Relaxed structures: TiCo6Al

One point defect at a time was put into TiCo6Al: Co vacancy (next to 8 Co and 4 Ti); Co vacancy (next to 4 Al and 8 Co); Co vacancy (next to 2 Al, 8 Co and 2 Ti). The perfect cell has 32 atoms. Its lattice was held, and the atoms relaxed.

TiCo6Al (P4/mmm), spin-polarized, relaxed in PBEsol:
{"group": "P4/mmm", "cell": {"a": 3.569, "c": 6.962}, "sites": [["Al", "1b", 0, 0, 0.5], ["Co", "1c", 0.5, 0.5, 0], ["Co", "1d", 0.5, 0.5, 0.5], ["Co", "4i", 0, 0.5, 0.2548], ["Ti", "1a", 0, 0, 0]]}

TiCo6Al (P4/mmm), spin-polarized, relaxed in r2SCAN (doubtful):
{"group": "P4/mmm", "cell": {"a": 3.611, "c": 7.062}, "sites": [["Al", "1b", 0, 0, 0.5], ["Co", "1c", 0.5, 0.5, 0], ["Co", "1d", 0.5, 0.5, 0.5], ["Co", "4i", 0, 0.5, 0.254], ["Ti", "1a", 0, 0, 0]]}

A neutral Co vacancy (next to 8 Co and 4 Ti) in TiCo6Al (P4/mmm), 32-atom cell, spin-polarized, relaxed in PBEsol:
{"group": "I4/mmm", "cell": {"a": 7.138, "c": 13.924}, "sites": [["Al", "8f", 0.25, 0.25, 0.25], ["Co", "2a", 0, 0, 0], ["Co", "4c", 0, 0.5, 0], ["Co", "4d", 0, 0.5, 0.25], ["Co", "4e", 0, 0, 0.2507], ["Co", "16n", 0, 0.2492, 0.1249], ["Co", "16n", 0, 0.2512, 0.3707], ["Ti", "8h", 0.2403, 0.2403, 0.5]]}

A neutral Co vacancy (next to 8 Co and 4 Ti) in TiCo6Al (P4/mmm), 32-atom cell, spin-polarized, relaxed in r2SCAN (doubtful):
{"group": "I4/mmm", "cell": {"a": 7.223, "c": 14.124}, "sites": [["Al", "8f", 0.25, 0.25, 0.25], ["Co", "2a", 0, 0, 0], ["Co", "4c", 0, 0.5, 0], ["Co", "4d", 0, 0.5, 0.25], ["Co", "4e", 0, 0, 0.2498], ["Co", "16n", 0, 0.2489, 0.1249], ["Co", "16n", 0, 0.2515, 0.3702], ["Ti", "8h", 0.2365, 0.2365, 0.5]]}

A neutral Co vacancy (next to 4 Al and 8 Co) in TiCo6Al (P4/mmm), 32-atom cell, spin-polarized, relaxed in PBEsol:
{"group": "I4/mmm", "cell": {"a": 7.138, "c": 13.924}, "sites": [["Al", "8h", 0.2436, 0.2436, 0.5], ["Co", "2a", 0, 0, 0], ["Co", "4c", 0, 0.5, 0], ["Co", "4d", 0, 0.5, 0.25], ["Co", "4e", 0, 0, 0.2511], ["Co", "16n", 0, 0.2487, 0.1212], ["Co", "16n", 0, 0.2497, 0.3759], ["Ti", "8f", 0.25, 0.25, 0.25]]}

A neutral Co vacancy (next to 4 Al and 8 Co) in TiCo6Al (P4/mmm), 32-atom cell, spin-polarized, relaxed in r2SCAN (doubtful):
{"group": "I4/mmm", "cell": {"a": 7.223, "c": 14.124}, "sites": [["Al", "8h", 0.246, 0.246, 0.5], ["Co", "2a", 0, 0, 0], ["Co", "4c", 0, 0.5, 0], ["Co", "4d", 0, 0.5, 0.25], ["Co", "4e", 0, 0, 0.252], ["Co", "16n", 0, 0.2488, 0.1225], ["Co", "16n", 0, 0.2501, 0.3772], ["Ti", "8f", 0.25, 0.25, 0.25]]}

A neutral Co vacancy (next to 2 Al, 8 Co and 2 Ti) in TiCo6Al (P4/mmm), 32-atom cell, spin-polarized, relaxed in PBEsol:
{"group": "Imm2", "cell": {"a": 7.138, "b": 7.138, "c": 13.924}, "sites": [["Al", "4c", 0.2374, 0, 0.4941], ["Al", "4c", 0.247, 0, 0.0025], ["Co", "2a", 0, 0, 0.1266], ["Co", "2a", 0, 0, 0.6203], ["Co", "2a", 0, 0, 0.8772], ["Co", "2b", 0, 0.5, 0.1183], ["Co", "2b", 0, 0.5, 0.3769], ["Co", "2b", 0, 0.5, 0.6252], ["Co", "2b", 0, 0.5, 0.8794], ["Co", "4d", 0, 0.2527, 0.0014], ["Co", "4d", 0, 0.2548, 0.7503], ["Co", "4d", 0, 0.2554, 0.4976], ["Co", "4d", 0, 0.2572, 0.2491], ["Co", "8e", 0.2485, 0.2429, 0.8776], ["Co", "8e", 0.2487, 0.2499, 0.6228], ["Ti", "4c", 0.24, 0, 0.256], ["Ti", "4c", 0.2455, 0, 0.7476]]}

A neutral Co vacancy (next to 2 Al, 8 Co and 2 Ti) in TiCo6Al (P4/mmm), 32-atom cell, spin-polarized, relaxed in r2SCAN (doubtful):
{"group": "Imm2", "cell": {"a": 7.223, "b": 7.223, "c": 14.124}, "sites": [["Al", "4c", 0.24, 0, 0.4945], ["Al", "4c", 0.2495, 0.5, 0.5006], ["Co", "2a", 0, 0, 0.1244], ["Co", "2a", 0, 0, 0.6209], ["Co", "2a", 0, 0, 0.8768], ["Co", "2b", 0, 0.5, 0.1189], ["Co", "2b", 0, 0.5, 0.3759], ["Co", "2b", 0, 0.5, 0.6261], ["Co", "2b", 0, 0.5, 0.8789], ["Co", "4d", 0, 0.249, 0.9994], ["Co", "4d", 0, 0.2527, 0.4993], ["Co", "4d", 0, 0.2533, 0.7503], ["Co", "4d", 0, 0.2551, 0.2494], ["Co", "8e", 0.2492, 0.2448, 0.8771], ["Co", "8e", 0.2499, 0.2491, 0.1229], ["Ti", "4c", 0.2382, 0, 0.2574], ["Ti", "4c", 0.2485, 0, 0.7493]]}
